Relaxed surfaces of Sr2Nb2O7 (Cmc21)

Miller indices refer to the conventional cell with roughly a = 3.9 Å, b = 26.7 Å, c = 5.7 Å. A slab's termination, or an adsorbate's site, needn't be the most stable one. Unless it was free, the lattice is the bulk crystal's, which may come from another functional.

A (010) slab (4 Nb, 14 O and 4 Sr atoms), relaxed in r2SCAN:
22
Lattice="3.9611 0 0 0 5.7358 0 0 0 26.9279" pbc="T T F"
O 0 4.646 7.769
O 0 1.77 8.14
Sr 1.981 3.275 8.422
Nb 0 0.209 9.044
O 1.981 0.004 9.42
O 0 3.969 10.475
O 0 1.108 10.987
Nb 0 2.823 11.923
Sr 1.981 5.694 12.056
O 1.981 2.709 12.158
O 0 4.298 13.248
O 0 1.43 13.68
O 1.981 5.577 14.77
Sr 1.981 2.826 14.872
Nb 0 5.691 15.005
O 0 3.976 15.941
O 0 1.101 16.453
O 1.981 2.872 17.508
Nb 0 3.077 17.884
Sr 1.981 0.407 18.506
O 0 4.638 18.788
O 0 1.778 19.159

A (010) slab with O added as an adsorbate (8 Nb, 29 O and 8 Sr atoms), relaxed in r2SCAN with the first 30 atoms held:
45
Lattice="3.9611 5.7358 0 -3.9611 5.7358 0 0 0 26.9279" pbc="T T F"
O 0 4.646 6.519
O 0 10.382 6.519
O 0 1.77 6.89
O 0 7.506 6.89
Sr -1.981 3.275 7.172
Sr 1.981 3.275 7.172
Nb 0 0.209 7.794
Nb 0 5.945 7.794
O -1.981 5.74 8.17
O 1.981 5.74 8.17
O 0 3.969 9.225
O 0 9.705 9.225
O 0 1.108 9.737
O 0 6.844 9.737
Nb 0 2.823 10.673
Nb 0 8.559 10.673
Sr -1.981 5.694 10.806
Sr 1.981 5.694 10.806
O -1.981 8.445 10.908
O 1.981 8.445 10.908
O 0 4.298 11.998
O 0 10.033 11.998
O 0 1.43 12.43
O 0 7.166 12.43
O -1.981 5.577 13.52
O 1.981 5.577 13.52
Sr -1.981 8.562 13.622
Sr 1.981 8.562 13.622
Nb 0 5.691 13.755
Nb 0 11.427 13.755
O -0.002 3.994 14.734
O 0.002 9.734 14.657
O 0 6.834 15.193
O 0 1.078 15.266
O 2.006 2.907 16.16
O 1.954 8.639 16.166
Nb -0.002 8.781 16.631
Nb -0.001 2.993 16.653
Sr -1.916 5.975 17.047
Sr 1.908 5.975 17.051
O -0.004 4.576 17.469
O -0.004 10.371 17.505
O -0.003 7.445 17.844
O -0.72 1.928 18.183
O 0.719 1.932 18.186

A (010) slab with O added as an adsorbate (8 Nb, 29 O and 8 Sr atoms), relaxed in r2SCAN with the first 30 atoms held:
45
Lattice="3.9611 5.7358 0 -3.9611 5.7358 0 0 0 26.9279" pbc="T T F"
O 0 4.646 6.519
O 0 10.382 6.519
O 0 1.77 6.89
O 0 7.506 6.89
Sr -1.981 3.275 7.172
Sr 1.981 3.275 7.172
Nb 0 0.209 7.794
Nb 0 5.945 7.794
O -1.981 5.74 8.17
O 1.981 5.74 8.17
O 0 3.969 9.225
O 0 9.705 9.225
O 0 1.108 9.737
O 0 6.844 9.737
Nb 0 2.823 10.673
Nb 0 8.559 10.673
Sr -1.981 5.694 10.806
Sr 1.981 5.694 10.806
O -1.981 8.445 10.908
O 1.981 8.445 10.908
O 0 4.298 11.998
O 0 10.033 11.998
O 0 1.43 12.43
O 0 7.166 12.43
O -1.981 5.577 13.52
O 1.981 5.577 13.52
Sr -1.981 8.562 13.622
Sr 1.981 8.562 13.622
Nb 0 5.691 13.755
Nb 0 11.427 13.755
O -0.018 3.934 14.627
O 0.027 9.742 14.741
O -0.039 6.92 15.138
O 0.027 1.162 15.19
O -1.993 8.522 16.255
O -1.95 2.878 16.38
Nb 0.009 2.965 16.611
Nb -0.038 8.724 16.643
O 0.183 4.932 16.872
Sr -2.022 6.002 17.146
O -0.061 10.272 17.584
O 0.086 1.652 17.908
Sr 2.027 6.129 17.887
O -0.057 7.444 17.944
O 0.004 4.281 18.188

A (010) slab with O added as an adsorbate (8 Nb, 29 O and 8 Sr atoms), relaxed in r2SCAN with the first 30 atoms held:
45
Lattice="3.9611 5.7358 0 -3.9611 5.7358 0 0 0 26.9279" pbc="T T F"
O 0 4.646 6.519
O 0 10.382 6.519
O 0 1.77 6.89
O 0 7.506 6.89
Sr -1.981 3.275 7.172
Sr 1.981 3.275 7.172
Nb 0 0.209 7.794
Nb 0 5.945 7.794
O -1.981 5.74 8.17
O 1.981 5.74 8.17
O 0 3.969 9.225
O 0 9.705 9.225
O 0 1.108 9.737
O 0 6.844 9.737
Nb 0 2.823 10.673
Nb 0 8.559 10.673
Sr -1.981 5.694 10.806
Sr 1.981 5.694 10.806
O -1.981 8.445 10.908
O 1.981 8.445 10.908
O 0 4.298 11.998
O 0 10.033 11.998
O 0 1.43 12.43
O 0 7.166 12.43
O -1.981 5.577 13.52
O 1.981 5.577 13.52
Sr -1.981 8.562 13.622
Sr 1.981 8.562 13.622
Nb 0 5.691 13.755
Nb 0 11.427 13.755
O 0.001 3.967 14.677
O 0 9.714 14.694
O -0.002 1.094 15.221
O 0.002 6.874 15.172
O -1.956 2.844 16.293
O 1.955 2.838 16.286
Nb 0 3.094 16.641
Nb -0.001 8.795 16.639
O -0.001 4.823 17.197
Sr -1.954 6.098 17.173
Sr 1.953 6.1 17.17
O -0.002 10.371 17.503
O -0.001 7.516 17.911
O -0.001 1.509 17.993
O 0.017 2.834 18.572

A (010) slab with O added as an adsorbate (8 Nb, 29 O and 8 Sr atoms), relaxed in r2SCAN with the first 30 atoms held:
45
Lattice="3.9611 5.7358 0 -3.9611 5.7358 0 0 0 26.9279" pbc="T T F"
O 0 4.646 6.519
O 0 10.382 6.519
O 0 1.77 6.89
O 0 7.506 6.89
Sr -1.981 3.275 7.172
Sr 1.981 3.275 7.172
Nb 0 0.209 7.794
Nb 0 5.945 7.794
O -1.981 5.74 8.17
O 1.981 5.74 8.17
O 0 3.969 9.225
O 0 9.705 9.225
O 0 1.108 9.737
O 0 6.844 9.737
Nb 0 2.823 10.673
Nb 0 8.559 10.673
Sr -1.981 5.694 10.806
Sr 1.981 5.694 10.806
O -1.981 8.445 10.908
O 1.981 8.445 10.908
O 0 4.298 11.998
O 0 10.033 11.998
O 0 1.43 12.43
O 0 7.166 12.43
O -1.981 5.577 13.52
O 1.981 5.577 13.52
Sr -1.981 8.562 13.622
Sr 1.981 8.562 13.622
Nb 0 5.691 13.755
Nb 0 11.427 13.755
O -0.06 3.97 14.751
O 0.062 9.704 14.751
O 0.158 1.09 15.175
O -0.16 6.827 15.173
O 1.987 8.193 16.15
O 1.977 2.959 16.218
Nb 0.103 3.271 16.697
Nb -0.112 9.007 16.697
O -1.986 3.676 16.974
Sr -1.983 6.231 17.088
O 0.274 4.817 17.605
O -0.283 10.551 17.608
O 0.128 1.96 17.974
Sr 1.977 6.457 17.996
O -0.13 7.693 17.971

A (010) slab with O added as an adsorbate (8 Nb, 29 O and 8 Sr atoms), relaxed in r2SCAN with the first 30 atoms held:
45
Lattice="3.9611 5.7358 0 -3.9611 5.7358 0 0 0 26.9279" pbc="T T F"
O 0 4.646 6.519
O 0 10.382 6.519
O 0 1.77 6.89
O 0 7.506 6.89
Sr -1.981 3.275 7.172
Sr 1.981 3.275 7.172
Nb 0 0.209 7.794
Nb 0 5.945 7.794
O -1.981 5.74 8.17
O 1.981 5.74 8.17
O 0 3.969 9.225
O 0 9.705 9.225
O 0 1.108 9.737
O 0 6.844 9.737
Nb 0 2.823 10.673
Nb 0 8.559 10.673
Sr -1.981 5.694 10.806
Sr 1.981 5.694 10.806
O -1.981 8.445 10.908
O 1.981 8.445 10.908
O 0 4.298 11.998
O 0 10.033 11.998
O 0 1.43 12.43
O 0 7.166 12.43
O -1.981 5.577 13.52
O 1.981 5.577 13.52
Sr -1.981 8.562 13.622
Sr 1.981 8.562 13.622
Nb 0 5.691 13.755
Nb 0 11.427 13.755
O 0.001 3.948 14.712
O 0 9.687 14.657
O 0 1.103 15.206
O 0.002 6.847 15.173
O -1.995 8.533 16.265
O 1.995 8.525 16.258
Nb -0.002 3.103 16.538
Nb 0.001 8.748 16.584
O -0.006 4.674 17.421
O 0.007 10.348 17.4
Sr 2.022 6.149 17.596
Sr -2.023 6.158 17.63
O 0.003 7.533 17.956
O -0.003 1.982 18.071
O -0.019 1.055 19.13

A (010) slab (8 Nb, 28 O and 8 Sr atoms), relaxed in r2SCAN with the first 30 atoms held:
44
Lattice="3.9611 5.7358 0 -3.9611 5.7358 0 0 0 26.9279" pbc="T T F"
O 0 4.646 6.519
O 0 10.382 6.519
O 0 1.77 6.89
O 0 7.506 6.89
Sr -1.981 3.275 7.172
Sr 1.981 3.275 7.172
Nb 0 0.209 7.794
Nb 0 5.945 7.794
O -1.981 5.74 8.17
O 1.981 5.74 8.17
O 0 3.969 9.225
O 0 9.705 9.225
O 0 1.108 9.737
O 0 6.844 9.737
Nb 0 2.823 10.673
Nb 0 8.559 10.673
Sr -1.981 5.694 10.806
Sr 1.981 5.694 10.806
O -1.981 8.445 10.908
O 1.981 8.445 10.908
O 0 4.298 11.998
O 0 10.033 11.998
O 0 1.43 12.43
O 0 7.166 12.43
O -1.981 5.577 13.52
O 1.981 5.577 13.52
Sr -1.981 8.562 13.622
Sr 1.981 8.562 13.622
Nb 0 5.691 13.755
Nb 0 11.427 13.755
O 0 3.977 14.692
O -0.001 9.713 14.691
O 0 1.102 15.204
O -0.001 6.837 15.204
O -1.981 2.873 16.257
O 1.979 2.876 16.261
Nb -0.003 3.08 16.635
Nb -0.001 8.816 16.635
Sr 1.979 6.145 17.25
Sr -1.983 6.149 17.263
O -0.003 4.642 17.538
O 0 10.377 17.538
O -0.003 1.782 17.912
O 0.001 7.518 17.911
